Relaxed point defects in TaZn2Ag3O6 (C2/m)

Each is one defect in a periodic cell, named by the atoms that it adds and removes. Nearby atoms may have rearranged, and its site needn't be the most stable one. Unless it was free, the lattice is the bulk crystal's, which may come from another functional.

Ag in place of one O atom (Ag19O35Ta6Zn12, charge +1), loosely relaxed in r2SCAN:
72
Lattice="7.1438 0 -6.2957 5.3559 9.2593 -0.0012 8.924 0 6.292" pbc="T T T"
O 9.019 3.181 -5.28
O 11.653 7.766 -5.25
Ag 11.681 1.574 -3.159
Ag 6.056 1.772 -3.173
Ag 8.952 2.852 -3.171
Ag 11.628 4.568 -3.185
Ag 8.913 6.062 -3.188
Ag 14.304 6.388 -3.205
Ag 11.425 7.481 -3.177
Ag 8.973 9.25 -3.167
Ag 13.408 9.248 -2.77
O 14.391 0.009 -1.075
O 11.574 1.443 -1.071
O 6.213 1.479 -1.085
O 8.901 3.124 -1.068
O 14.281 3.141 -1.072
O 3.58 3.226 -1.15
O 6.377 4.63 -1.102
O 11.726 4.621 -1.109
O 17.078 4.634 -1.095
O 8.954 6.024 -1.126
O 14.258 6.123 -1.099
O 11.569 7.78 -1.089
O 16.92 7.805 -1.064
O 9.032 9.246 -1.084
O 6.265 7.868 -0.977
O 14.347 9.244 -0.831
Zn 2.76 1.643 -0.276
Zn 8.11 7.599 -0.257
Ta 13.436 4.651 -0.099
Ta 10.804 9.25 -0.05
Ta 10.731 0.006 0.02
Ta 15.94 0.002 0.011
Zn 5.387 3.099 -0.021
Zn 10.737 3.097 -0.015
Zn 16.106 3.111 0.034
Ta 8.062 4.59 -0.017
Zn 10.753 6.147 0.02
Zn 5.388 6.154 -0.016
Zn 16.085 6.174 -0.014
Zn 18.713 7.686 0.004
Zn 8.1 1.569 0.123
Zn 13.346 1.595 0.05
Zn 13.457 7.685 0.15
O 4.522 1.468 1.012
O 15.213 1.499 1.049
O 12.548 3.216 1.019
O 4.402 4.613 1.032
O 15.093 4.64 1.04
O 7.222 6.077 0.993
O 12.577 6.097 1.049
O 17.919 6.083 1.046
O 9.891 7.792 1.03
O 7.042 0.007 1.097
O 12.476 0 1.062
O 9.971 1.502 1.138
O 7.21 3.149 1.07
O 9.746 4.645 1.051
O 15.332 7.755 1.137
Ag 2.596 0.002 1.721
Ag 7.177 3.093 3.148
Ag 12.468 3.178 3.074
Ag 9.814 4.649 3.128
Ag 15.185 4.677 3.116
Ag 12.527 6.192 3.136
Ag 9.889 7.673 3.15
Ag 7.164 0.005 3.151
Ag 9.888 1.543 3.217
Ag 15.25 7.731 3.211
O 12.479 6.136 5.22
O 9.831 1.411 5.329
Ta 11.619 4.645 6.279

Ag in place of one O atom (Ag19O35Ta6Zn12, charge +3), loosely relaxed in r2SCAN:
72
Lattice="7.1438 0 -6.2957 5.3559 9.2593 -0.0012 8.924 0 6.292" pbc="T T T"
O 11.615 7.774 -5.374
O 8.985 3.105 -5.214
Ag 10.823 1.978 -4.221
Ag 11.616 7.647 -3.336
Ag 8.911 0.033 -3.243
Ag 11.623 4.559 -3.158
Ag 6.18 1.55 -3.141
Ag 8.669 3.198 -3.113
Ag 8.975 6.189 -3.084
Ag 14.289 6.215 -3.13
Ag 12.707 1.182 -2.597
O 11.607 7.629 -1.27
O 14.396 9.215 -1.165
O 3.702 0.078 -1.059
O 14.199 3.131 -1.073
O 11.685 4.59 -1.084
O 6.366 4.726 -1.107
O 14.259 6.083 -1.064
O 6.297 7.808 -1.076
O 16.927 7.778 -1.096
O 6.093 1.52 -0.988
O 3.538 3.094 -0.993
O 8.798 3.184 -1.044
O 17.062 4.583 -1.038
O 8.935 6.145 -0.989
O 11.532 1.531 -0.912
Zn 2.524 1.524 -0.337
Ta 10.846 9.029 -0.326
Zn 5.397 3.211 -0.168
Ta 13.38 4.594 -0.051
Zn 5.358 6.199 -0.05
Zn 18.713 7.73 -0.059
Ta 16.006 9.242 -0.055
Zn 8.008 1.584 0.023
Zn 10.65 3.102 -0.013
Zn 16.034 3.073 0.032
Ta 8.019 4.682 0.035
Ta 18.715 4.681 0.019
Zn 16.069 6.15 -0.006
Zn 13.484 7.643 0.006
Zn 10.711 6.079 0.071
Zn 8.03 7.749 0.076
Zn 13.304 1.586 0.345
O 12.413 9.223 0.88
O 1.709 0.073 0.967
O 9.793 1.43 1.029
O 15.185 1.402 1.036
O 15.077 4.624 1.042
O 12.505 6.124 1.012
O 9.933 7.965 1.027
O 17.764 9.203 1.044
O 7.124 3.194 1.055
O 12.529 3.252 1.147
O 4.391 4.546 1.058
O 9.707 4.605 1.1
O 7.174 6.129 1.099
O 17.922 6.07 1.115
O 15.259 7.783 1.078
Ag 12.85 8.938 2.896
Ag 9.774 1.581 3.072
Ag 7.225 3.221 3.131
Ag 15.129 4.689 3.109
Ag 12.488 6.091 3.103
Ag 9.862 7.792 3.111
Ag 17.859 9.253 3.12
Ag 12.474 3.101 3.213
Ag 9.825 4.621 3.178
Ag 15.335 7.657 3.152
O 12.66 9.141 5.006
O 9.657 1.514 5.134
O 12.444 6.024 5.198
Ta 14.218 9.252 6.156

Ag in place of one O atom (Ag19O35Ta6Zn12, charge -1), relaxed in r2SCAN:
72
Lattice="7.1438 0 -6.2957 5.3559 9.2593 -0.0012 8.924 0 6.292" pbc="T T T"
Ta 9.826 4.635 -6.279
O 11.647 7.799 -5.277
O 8.872 3.161 -5.226
O 11.403 4.827 -5.149
Ag 5.995 1.918 -3.463
Ag 11.21 1.222 -3.184
Ag 11.546 7.786 -3.214
Ag 8.77 3.089 -3.141
Ag 11.531 4.745 -3.101
Ag 8.908 6.225 -3.121
Ag 14.252 6.209 -3.14
Ag 14.062 9.22 -3.073
Ag 3.634 0.166 -2.977
Zn 5.328 3.062 -1.461
O 8.847 3.197 -1.068
O 14.237 3.158 -1.079
O 11.67 4.665 -1.075
O 17.033 4.651 -1.081
O 14.181 6.128 -1.092
O 6.257 7.747 -1.08
O 11.535 7.797 -1.124
O 19.656 9.143 -1.06
O 11.55 1.424 -1.044
O 6.336 4.717 -0.957
O 8.915 6.143 -1.032
O 16.893 7.788 -1.045
O 14.336 9.239 -1.003
O 3.438 3.107 -0.898
O 3.67 0.132 -0.783
O 6.159 1.495 -0.627
Zn 13.369 1.506 -0.09
Zn 10.69 3.091 -0.078
Zn 16.114 3.071 -0.114
Ta 8.035 4.642 0.024
Ta 13.393 4.595 -0.01
Zn 16.056 6.161 -0.033
Ta 10.789 9.103 0.008
Ta 16.11 9.242 0.034
Zn 8.054 1.524 0.069
Zn 10.719 6.118 0.053
Zn 5.356 6.195 0.071
Zn 8.038 7.73 0.06
Zn 13.456 7.677 0.066
Zn 18.747 7.692 0.093
Zn 2.918 1.533 0.686
O 15.21 1.458 0.817
O 9.851 1.49 1.023
O 12.488 3.159 0.952
O 15.073 4.664 0.97
O 1.594 0.002 1.113
O 9.767 4.649 1.073
O 7.23 6.145 1.105
O 12.552 6.084 1.062
O 17.829 6.118 1.085
O 9.893 7.732 1.137
O 15.238 7.775 1.096
O 12.424 9.112 1.148
O 7.422 3.206 1.176
O 17.713 9.253 1.16
Ag 5.2 2.641 1.343
Ag 9.822 1.525 3.061
Ag 12.305 3.066 3.095
Ag 9.828 4.652 3.142
Ag 15.233 4.771 3.084
Ag 12.497 6.136 3.135
Ag 7.276 3.1 3.207
Ag 9.823 7.635 3.195
Ag 15.209 7.705 3.153
Ag 12.446 9.168 3.191
O 9.721 1.412 5.078
O 12.42 6.044 5.199
Ta 8.964 0.025 6.163

Ag in place of one O atom (Ag19O35Ta6Zn12, charge -3), loosely relaxed in r2SCAN:
72
Lattice="7.1438 0 -6.2957 5.3559 9.2593 -0.0012 8.924 0 6.292" pbc="T T T"
O 11.67 7.764 -5.341
O 9.042 3.145 -5.239
Ag 11.624 7.812 -3.26
Ag 3.703 0.055 -3.189
Ag 11.588 4.992 -3.191
Ag 8.907 6.141 -3.199
Ag 14.365 6.209 -3.196
Ag 14.225 9.218 -3.17
Ag 8.976 2.997 -3.143
Ag 6.273 1.38 -3.042
Ag 11.851 2.299 -2.845
O 3.345 3.219 -1.191
O 6.413 4.744 -1.181
O 8.939 5.988 -1.163
O 11.779 7.524 -1.191
O 14.407 0.017 -1.127
O 3.567 0.253 -1.095
O 8.79 3.042 -1.055
O 11.735 4.564 -1.088
O 17.045 4.656 -1.055
O 14.305 6.05 -1.096
O 6.27 7.809 -1.097
O 14.468 9.254 -1.109
O 14.298 3.115 -1.024
O 11.539 1.52 -0.878
O 16.915 7.773 -0.877
O 5.81 1.844 -0.658
Ta 10.836 9.223 -0.652
Zn 2.61 1.631 -0.116
Ta 7.982 4.623 -0.105
Ta 13.384 4.633 -0.067
Zn 5.381 6.155 -0.094
Zn 8.027 7.714 -0.101
Zn 16.105 3.127 0.032
Zn 10.74 6.147 0.044
Zn 16.085 6.155 0.048
Zn 13.431 7.687 0.016
Zn 18.752 7.723 -0.014
Ta 16.063 9.245 -0.002
Zn 13.417 1.538 0.057
Zn 7.994 1.561 0.071
Zn 10.677 3.057 0.13
O 9.888 7.873 0.505
O 12.353 9.248 0.708
O 12.47 0.016 1.048
O 15.286 1.486 1.024
Zn 5.286 2.773 1.013
O 4.433 4.619 0.972
O 9.765 4.618 0.968
O 15.113 4.619 1.047
O 12.638 6.047 1.046
O 7.216 6.093 1.002
O 7.023 9.242 1.022
O 9.791 1.43 1.133
O 12.593 3.174 1.06
O 17.919 6.073 1.058
O 15.158 7.801 1.113
O 7.285 3.234 1.152
Ag 4.12 0.455 1.832
Ag 11.967 9.248 3.013
Ag 12.563 3.077 3.1
Ag 9.874 4.626 3.108
Ag 15.155 4.605 3.088
Ag 12.398 6.324 3.121
Ag 9.828 1.523 3.159
Ag 7.363 3.146 3.222
Ag 9.811 7.384 3.162
Ag 15.14 7.734 3.151
O 9.763 1.5 5.198
O 12.477 6.124 5.223
Ta 8.875 0.036 6.242
Ta 11.655 4.63 6.217

Ag in place of one O atom (Ag19O35Ta6Zn12, charge +2, atomic moments summing to 0.7 μB), loosely relaxed in r2SCAN:
72
Lattice="7.1438 0 -6.2957 5.3559 9.2593 -0.0012 8.924 0 6.292" pbc="T T T"
O 9.035 3.145 -5.259
O 11.686 7.823 -5.269
Ag 11.718 1.622 -3.16
Ag 6.042 1.764 -3.212
Ag 8.957 2.913 -3.158
Ag 11.631 4.583 -3.162
Ag 8.91 6.057 -3.176
Ag 14.318 6.344 -3.196
Ag 11.406 7.492 -3.218
Ag 8.949 9.251 -3.172
Ag 8.006 0.003 -2.752
O 14.299 0.013 -1.158
O 6.181 1.487 -1.118
O 11.569 1.455 -1.075
O 8.894 3.119 -1.059
O 14.287 3.143 -1.057
O 3.588 3.234 -1.137
O 6.378 4.647 -1.08
O 11.726 4.617 -1.088
O 17.084 4.619 -1.072
O 8.962 6.006 -1.117
O 14.255 6.124 -1.099
O 11.536 7.769 -1.127
O 16.917 7.79 -1.066
O 8.996 9.242 -1.079
O 6.286 7.871 -0.975
O 14.362 9.245 -0.876
Zn 2.773 1.648 -0.255
Zn 8.124 7.583 -0.248
Ta 15.86 0.004 -0.149
Ta 13.437 4.654 -0.083
Ta 10.797 9.248 -0.112
Ta 10.743 0.007 0.002
Zn 5.391 3.105 -0.007
Zn 10.734 3.097 -0.001
Ta 2.702 4.641 -0.003
Ta 8.063 4.589 -0.006
Zn 10.757 6.141 0.033
Zn 5.395 6.157 0.02
Zn 16.08 6.17 -0.005
Zn 18.693 7.672 0.02
Zn 8.113 1.566 0.126
Zn 13.333 1.618 0.058
Zn 16.112 3.107 0.059
Zn 13.476 7.688 0.147
O 7.034 0.007 1.033
O 12.486 0.005 1.049
O 4.5 1.452 1.008
O 15.249 1.45 1.028
O 12.548 3.219 1.038
O 7.227 6.111 1.011
O 9.872 7.803 1.023
O 9.966 1.485 1.132
O 7.202 3.143 1.074
O 4.402 4.617 1.057
O 9.736 4.643 1.073
O 15.094 4.633 1.057
O 12.579 6.111 1.055
O 17.916 6.075 1.061
O 15.326 7.769 1.127
Ag 8.067 9.249 1.83
Ag 7.139 0.005 3.075
Ag 12.469 3.184 3.09
Ag 9.816 4.627 3.15
Ag 15.184 4.68 3.135
Ag 9.933 7.624 3.15
Ag 9.893 1.54 3.211
Ag 7.186 3.098 3.159
Ag 12.541 6.186 3.151
Ag 15.255 7.733 3.202
O 12.487 6.14 5.246
O 9.856 1.409 5.333

Ag in place of one O atom (Ag19O35Ta6Zn12, charge -2, atomic moments summing to 0.8 μB), loosely relaxed in r2SCAN:
72
Lattice="7.1438 0 -6.2957 5.3559 9.2593 -0.0012 8.924 0 6.292" pbc="T T T"
O 11.655 7.756 -5.346
O 9.012 3.146 -5.244
Ag 3.702 0.007 -3.185
Ag 11.578 5.042 -3.189
Ag 8.897 6.164 -3.203
Ag 14.363 6.22 -3.184
Ag 11.603 7.833 -3.247
Ag 14.179 9.252 -3.177
Ag 8.982 3.008 -3.142
Ag 6.218 1.383 -3.046
Ag 11.903 2.373 -2.801
O 3.35 3.18 -1.167
O 6.421 4.756 -1.18
O 19.735 9.245 -1.172
O 9.065 0 -1.116
O 11.733 4.573 -1.089
O 17.042 4.648 -1.079
O 8.944 6.049 -1.142
O 14.28 6.06 -1.094
O 11.731 7.547 -1.149
O 6.268 7.808 -1.107
O 3.571 0.182 -1.039
O 8.814 3.074 -1.05
O 14.274 3.118 -1.029
O 16.897 7.783 -1.037
O 11.546 1.517 -0.879
O 5.864 1.825 -0.635
Ta 10.821 9.232 -0.595
Zn 2.565 1.603 -0.128
Ta 7.989 4.64 -0.112
Ta 13.383 4.623 -0.052
Zn 5.375 6.157 -0.098
Ta 16.057 9.229 -0.052
Zn 16.083 3.112 0.024
Zn 10.731 6.151 0.028
Zn 16.083 6.151 -0.006
Zn 8.029 7.714 -0.045
Zn 13.427 7.683 0.024
Zn 18.721 7.693 -0.041
Zn 13.396 1.52 0.076
Zn 7.997 1.566 0.077
Zn 10.672 3.06 0.142
O 9.897 7.876 0.706
O 12.357 9.236 0.788
O 15.252 1.461 1.004
Zn 5.31 2.812 1.026
O 4.419 4.632 0.975
O 9.77 4.638 0.989
O 15.107 4.614 1.04
O 7.219 6.1 1.021
O 17.9 6.069 1.034
O 17.792 9.213 1.022
O 7 9.253 1.019
O 9.794 1.409 1.103
O 12.581 3.171 1.069
O 12.617 6.056 1.064
O 15.203 7.781 1.074
O 7.298 3.254 1.15
Ag 4.102 0.58 1.862
Ag 6.812 0.054 2.985
Ag 9.826 1.491 3.135
Ag 12.568 3.039 3.115
Ag 9.89 4.613 3.105
Ag 15.175 4.6 3.085
Ag 12.506 6.214 3.128
Ag 9.906 7.421 3.065
Ag 15.189 7.723 3.13
Ag 7.404 3.161 3.222
O 9.738 1.487 5.178
O 12.456 6.11 5.201
Ta 8.85 0.008 6.218
Ta 11.643 4.602 6.222

Ag in place of one Zn atom (Ag19O36Ta6Zn11, charge -1), relaxed in r2SCAN:
72
Lattice="7.1438 0 -6.2957 5.3559 9.2593 -0.0012 8.924 0 6.292" pbc="T T T"
Ta 7.143 0.013 -6.287
O 11.668 7.739 -5.256
O 9.25 3.162 -5.143
Ag 11.606 1.551 -3.155
Ag 11.61 4.663 -3.168
Ag 8.931 6.181 -3.151
Ag 11.612 7.704 -3.178
Ag 8.928 9.24 -3.154
Ag 6.22 1.534 -3.101
Ag 8.984 3.07 -3.113
Ag 14.286 6.186 -3.145
Ag 14.28 9.254 -3.14
O 13.98 3.163 -1.158
O 17.168 4.842 -1.161
O 14.381 0.008 -1.082
O 11.533 1.467 -1.073
O 3.512 3.151 -1.085
O 8.884 3.152 -1.062
O 6.367 4.581 -1.065
O 11.644 4.696 -1.071
O 8.869 6.1 -1.072
O 14.248 6.098 -1.072
O 11.569 7.83 -1.1
O 16.925 7.815 -1.071
O 9.046 9.243 -1.076
O 14.363 9.229 -1.065
O 6.214 1.49 -1.035
O 6.208 7.725 -1.025
Zn 2.704 1.528 -0.014
Zn 8.044 1.538 -0.001
Zn 13.361 1.521 -0.005
Zn 5.345 3.097 0.022
Zn 10.726 3.106 -0.04
Ag 16.071 3.097 0.036
Ta 8.037 4.63 0.003
Ta 13.38 4.629 -0.014
Zn 5.371 6.162 -0.01
Zn 10.686 6.188 -0.022
Zn 16.067 6.202 0.009
Zn 8.02 7.729 -0.011
Zn 13.38 7.689 0.018
Zn 18.78 7.692 -0.015
Ta 10.726 9.252 -0.005
Ta 16.061 9.253 -0.004
O 9.868 1.493 1.032
O 4.429 4.677 1.031
O 12.443 6.119 1.028
O 1.693 0.026 1.082
O 4.539 1.462 1.063
O 7.203 3.15 1.056
O 12.553 3.161 1.065
O 9.728 4.596 1.051
O 7.236 6.087 1.082
O 17.89 6.086 1.065
O 9.851 7.804 1.057
O 15.205 7.829 1.086
O 12.413 9.245 1.068
O 17.743 9.231 1.06
O 15.089 1.255 1.155
O 14.929 4.873 1.156
Ag 9.844 1.522 3.096
Ag 7.097 3.064 3.107
Ag 12.492 3.08 3.136
Ag 9.841 4.668 3.103
Ag 12.485 6.186 3.125
Ag 9.822 7.707 3.143
Ag 12.502 9.247 3.141
Ag 15.141 4.674 3.181
Ag 15.17 7.701 3.178
O 9.892 1.245 5.131
O 12.507 6.097 5.218
Ta 11.601 4.628 6.274

Ag in place of one Ta atom (Ag19O36Ta5Zn12, charge -4), relaxed in r2SCAN:
72
Lattice="7.1438 0 -6.2957 5.3559 9.2593 -0.0012 8.924 0 6.292" pbc="T T T"
Ta 9.822 4.629 -6.293
O 9.001 3.207 -5.186
O 11.491 7.5 -5.123
Ag 11.608 4.661 -3.167
Ag 8.94 6.204 -3.16
Ag 3.572 -0.001 -3.149
Ag 9.005 0.013 -3.138
Ag 6.218 1.604 -3.145
Ag 11.614 1.573 -3.137
Ag 8.93 3.069 -3.123
Ag 6.251 4.629 -3.147
Ag 14.264 6.214 -3.114
Ag 11.589 7.678 -3.128
O 6.397 7.45 -1.154
O 19.337 9.24 -1.174
O 8.993 0.008 -1.064
O 6.234 1.439 -1.075
O 8.897 3.15 -1.051
O 14.171 3.222 -1.131
O 6.364 4.556 -1.053
O 11.692 4.656 -1.082
O 8.945 6.047 -1.066
O 11.594 7.812 -1.068
O 16.816 7.771 -1.08
O 9.094 9.252 -1.097
O 11.492 1.509 -1.048
O 3.553 3.159 -1.042
O 17.039 4.654 -1.047
O 14.211 6.118 -1.05
Zn 2.586 1.51 -0.013
Zn 8.036 1.534 -0.005
Zn 13.472 1.481 -0.011
Zn 16.087 2.995 -0.005
Zn 5.366 3.074 -0.007
Zn 10.687 3.094 0.007
Ta 13.396 4.591 0.011
Ta 8.027 4.665 -0.012
Zn 10.736 6.162 -0.012
Zn 16.057 6.181 0.001
Zn 5.336 6.264 -0.001
Zn 13.387 7.721 -0.005
Zn 18.838 7.75 0.008
Zn 7.952 7.775 0.003
Ag 5.355 9.258 0
Ta 10.702 9.258 0.012
Ta 16.076 9.258 -0.019
O 7.214 3.137 1.046
O 4.385 4.602 1.044
O 12.525 6.108 1.046
O 17.869 6.097 1.04
O 9.934 7.749 1.044
O 12.331 0.004 1.091
O 9.83 1.444 1.061
O 4.61 1.484 1.075
O 15.025 1.806 1.148
O 12.479 3.21 1.063
O 9.732 4.599 1.079
O 15.058 4.703 1.053
O 7.254 6.035 1.127
O 15.189 7.818 1.068
O 12.434 9.247 1.054
O 2.088 0.017 1.164
Ag 9.834 1.579 3.121
Ag 7.16 3.043 3.11
Ag 12.494 6.188 3.119
Ag 9.811 7.684 3.133
Ag 15.204 7.653 3.139
Ag 12.42 9.243 3.128
Ag 12.483 3.052 3.158
Ag 9.816 4.594 3.164
O 9.932 1.756 5.117
O 12.42 6.049 5.182

Ag in place of one Ta atom (Ag19O36Ta5Zn12, charge -3, atomic moments summing to 0.9 μB), relaxed in r2SCAN:
72
Lattice="7.1438 0 -6.2957 5.3559 9.2593 -0.0012 8.924 0 6.292" pbc="T T T"
Ta 9.822 4.629 -6.294
O 9.004 3.218 -5.172
O 11.567 7.643 -5.234
Ag 11.614 4.662 -3.169
Ag 8.943 6.208 -3.166
Ag 11.621 7.74 -3.193
Ag 3.571 0 -3.149
Ag 9 0.012 -3.127
Ag 6.224 1.591 -3.148
Ag 11.613 1.566 -3.132
Ag 8.935 3.069 -3.107
Ag 6.25 4.629 -3.147
Ag 14.271 6.208 -3.122
O 19.388 9.258 -1.173
O 3.725 0.003 -1.094
O 8.998 0.015 -1.053
O 6.234 1.452 -1.076
O 14.185 3.219 -1.119
O 6.361 4.565 -1.06
O 11.692 4.65 -1.087
O 8.93 6.05 -1.074
O 14.222 6.113 -1.056
O 6.378 7.522 -1.137
O 11.582 7.814 -1.111
O 16.825 7.777 -1.079
O 11.496 1.501 -1.039
O 3.526 3.137 -1.034
O 8.902 3.145 -1.034
O 17.034 4.614 -1.043
Zn 2.62 1.51 0.035
Zn 8.04 1.537 0.017
Zn 13.448 1.493 -0.016
Zn 16.074 3.019 0.034
Zn 5.365 3.076 -0.005
Zn 10.693 3.087 0.025
Ta 13.392 4.598 0.003
Ta 8.032 4.658 -0.004
Zn 5.349 6.236 -0.041
Zn 10.73 6.169 -0.03
Zn 16.059 6.179 0
Zn 13.384 7.719 -0.024
Zn 18.803 7.747 -0.042
Zn 7.976 7.763 0.008
Ag 5.356 9.258 -0.002
Ta 10.71 9.257 -0.009
Ta 16.07 9.258 0.002
O 4.389 4.641 1.041
O 12.521 6.113 1.03
O 17.897 6.12 1.032
O 9.929 7.756 1.034
O 12.428 9.242 1.045
O 9.842 1.442 1.105
O 4.6 1.479 1.074
O 15.045 1.734 1.13
O 7.202 3.144 1.052
O 12.493 3.207 1.071
O 9.732 4.605 1.084
O 15.062 4.692 1.057
O 7.238 6.038 1.116
O 15.19 7.805 1.07
O 17.7 9.253 1.087
O 7.392 9.258 1.164
Ag 7.152 3.049 3.119
Ag 12.488 6.188 3.103
Ag 9.811 7.692 3.127
Ag 15.2 7.667 3.142
Ag 12.425 9.246 3.119
Ag 9.801 1.518 3.187
Ag 12.48 3.049 3.163
Ag 9.81 4.594 3.167
O 9.856 1.613 5.227
O 12.418 6.037 5.167

Zn in place of one O atom (Ag18O35Ta6Zn13, charge +2), loosely relaxed in r2SCAN:
72
Lattice="7.1438 0 -6.2957 5.3559 9.2593 -0.0012 8.924 0 6.292" pbc="T T T"
Ta 9.827 4.658 -6.288
O 9.02 3.154 -5.266
O 11.679 7.821 -5.261
Ag 6.17 1.66 -3.19
Ag 8.966 2.979 -3.157
Ag 8.946 6.093 -3.156
Ag 14.318 6.268 -3.179
Ag 11.531 7.607 -3.198
Ag 11.718 1.665 -3.128
Ag 11.626 4.622 -3.148
Ag 6.268 4.663 -3.145
Ag 8.444 0.003 -3.045
O 14.309 0.01 -1.146
O 6.173 1.526 -1.102
O 11.545 1.462 -1.051
O 8.878 3.136 -1.058
O 3.59 3.242 -1.121
O 11.714 4.606 -1.074
O 17.072 4.618 -1.066
O 6.366 4.657 -1.067
O 8.964 6.011 -1.095
O 14.246 6.103 -1.085
O 11.538 7.737 -1.111
O 8.993 9.249 -1.09
O 14.27 3.129 -1.042
O 16.893 7.782 -1.049
O 6.271 7.863 -0.982
O 14.303 9.244 -0.921
Zn 2.739 1.668 -0.281
Zn 8.091 7.575 -0.265
Ta 10.814 9.253 -0.183
Ta 15.87 0.006 -0.136
Ta 13.419 4.638 -0.063
Ta 10.687 0 -0.02
Zn 5.361 3.117 0.012
Zn 10.712 3.095 0.022
Ta 8.041 4.587 0.011
Zn 10.737 6.135 0.045
Zn 5.376 6.16 0.035
Zn 16.062 6.164 0.015
Zn 18.679 7.685 0.048
Zn 8.085 1.563 0.089
Zn 13.317 1.598 0.084
Zn 16.096 3.106 0.067
Zn 13.447 7.682 0.109
O 6.977 0.007 1.037
O 12.446 0.002 1.041
O 4.432 1.403 1.021
O 15.249 1.444 1.04
O 7.22 6.102 1.023
O 9.798 7.864 1.029
O 9.919 1.475 1.12
O 7.179 3.132 1.079
O 12.538 3.208 1.057
O 4.388 4.618 1.071
O 9.728 4.645 1.084
O 15.083 4.633 1.07
O 12.553 6.116 1.057
O 17.905 6.083 1.078
O 15.287 7.778 1.122
Zn 3.072 0.002 1.709
Ag 7.117 0.002 3.081
Ag 12.513 3.16 3.108
Ag 17.874 9.253 3.107
Ag 9.875 1.534 3.195
Ag 7.18 3.094 3.169
Ag 9.823 4.61 3.157
Ag 12.541 6.181 3.154
Ag 9.932 7.584 3.173
Ag 15.235 7.727 3.196
O 12.465 6.147 5.249
O 9.838 1.411 5.315

Zn in place of one O atom (Ag18O35Ta6Zn13, charge +4), relaxed in r2SCAN:
72
Lattice="7.1438 0 -6.2957 5.3559 9.2593 -0.0012 8.924 0 6.292" pbc="T T T"
Ta 9.832 4.666 -6.282
O 11.714 7.878 -5.275
O 9.024 3.125 -5.249
Ag 6.152 1.622 -3.228
Ag 8.946 2.988 -3.164
Ag 14.323 6.263 -3.195
Ag 11.474 7.636 -3.227
Ag 11.781 1.814 -3.1
Ag 6.264 4.658 -3.146
Ag 11.625 4.681 -3.142
Ag 8.93 6.082 -3.149
Ag 13.755 9.213 -3.003
O 14.231 0.017 -1.203
O 11.544 1.45 -1.052
O 6.138 1.53 -1.136
O 8.881 3.118 -1.07
O 14.275 3.137 -1.053
O 3.614 3.263 -1.118
O 11.712 4.592 -1.074
O 17.084 4.613 -1.06
O 6.381 4.692 -1.07
O 8.979 5.997 -1.086
O 14.236 6.111 -1.115
O 11.483 7.726 -1.132
O 8.956 9.254 -1.063
O 16.889 7.764 -1.044
O 6.286 7.877 -0.978
O 14.327 9.226 -0.941
Zn 2.745 1.694 -0.299
Zn 8.102 7.561 -0.266
Ta 10.797 9.257 -0.236
Ta 13.424 4.638 -0.071
Ta 10.717 0.002 0.001
Zn 5.375 3.148 0.003
Zn 10.719 3.085 0.03
Ta 8.05 4.574 -0.001
Zn 10.75 6.105 0.036
Zn 5.375 6.176 0.049
Zn 16.056 6.164 0.017
Zn 18.672 7.677 0.047
Zn 8.094 1.545 0.098
Zn 13.319 1.608 0.085
Zn 16.099 3.106 0.084
Zn 13.454 7.68 0.132
O 6.948 0.002 0.993
O 4.389 1.414 1.034
O 15.288 1.416 1.019
O 7.2 6.118 1.033
O 9.912 1.463 1.117
O 7.164 3.118 1.064
O 12.542 3.209 1.055
O 4.388 4.634 1.084
O 9.708 4.623 1.103
O 15.077 4.633 1.07
O 12.54 6.119 1.053
O 17.899 6.077 1.088
O 15.277 7.777 1.123
O 9.74 7.864 1.052
O 17.818 9.257 1.052
Zn 3.339 0.031 1.948
Ag 7.077 -0.001 3.031
Ag 12.52 3.174 3.107
Ag 17.837 9.258 3.124
Ag 9.862 1.519 3.191
Ag 7.208 3.11 3.16
Ag 9.83 4.563 3.17
Ag 12.559 6.165 3.159
Ag 9.959 7.477 3.203
Ag 15.243 7.723 3.194
O 9.846 1.414 5.312
O 12.474 6.157 5.264
Ta 8.676 0.009 6.046

Zn in place of one O atom (Ag18O35Ta6Zn13, charge -2), relaxed in r2SCAN:
72
Lattice="7.1438 0 -6.2957 5.3559 9.2593 -0.0012 8.924 0 6.292" pbc="T T T"
Ta 7.203 0.007 -6.102
O 8.995 3.162 -5.188
O 11.716 7.724 -5.2
Ag 11.535 1.372 -3.195
Ag 6.133 1.763 -3.172
Ag 11.625 4.52 -3.161
Ag 8.958 6.074 -3.172
Ag 8.968 3.035 -3.093
Ag 14.623 6.79 -3.086
Ag 11.62 7.581 -3.133
Ag 8.387 0.221 -3.02
O 3.776 0.162 -1.329
O 11.525 1.433 -1.099
O 6.186 1.561 -1.123
O 14.248 3.128 -1.071
O 3.503 3.157 -1.091
O 6.349 4.623 -1.074
O 11.689 4.603 -1.1
O 8.852 6.032 -1.124
O 14.255 6.056 -1.058
O 11.624 7.738 -1.068
O 8.879 3.12 -1.012
O 17.056 4.599 -1.015
O 6.19 7.781 -1.027
O 9.005 0.005 -0.909
O 14.555 0.011 -0.941
O 16.89 7.739 -0.845
Zn 8.107 7.823 -0.796
Ta 5.47 0.024 -0.13
Zn 2.668 1.502 -0.069
Ta 13.388 4.651 -0.077
Zn 13.405 1.569 -0.049
Zn 5.357 3.081 -0.008
Zn 10.7 3.082 -0.001
Zn 16.085 3.107 0.014
Ta 2.678 4.599 0.002
Zn 5.374 6.129 0.036
Zn 18.787 7.709 -0.018
Ta 16.074 9.254 -0.002
Zn 8.116 1.569 0.087
Ta 7.995 4.654 0.098
Zn 10.69 6.181 0.052
Zn 16.075 6.16 0.118
Zn 13.433 7.689 0.093
O 9.693 7.888 0.7
O 7.034 0.05 1.003
O 12.522 0.055 0.965
O 4.481 1.389 0.992
O 12.533 3.173 1.033
O 9.736 4.663 1.028
O 12.529 6.07 1.012
O 15.265 1.544 1.084
O 7.195 3.099 1.071
O 4.401 4.534 1.078
O 15.069 4.622 1.07
O 17.951 6.082 1.088
O 15.199 7.779 1.145
O 9.963 1.478 1.163
O 7.115 5.937 1.155
Zn 8.107 8.713 1.57
Ag 12.605 0.13 2.961
Ag 7.135 2.995 3.149
Ag 12.433 3.149 3.11
Ag 15.145 4.679 3.149
Ag 9.797 1.539 3.226
Ag 9.82 4.817 3.163
Ag 12.47 6.243 3.161
Ag 10.11 7.685 3.19
Ag 15.023 7.743 3.188
Ag 12.467 9.212 3.194
O 9.803 1.444 5.306
O 12.491 6.068 5.309
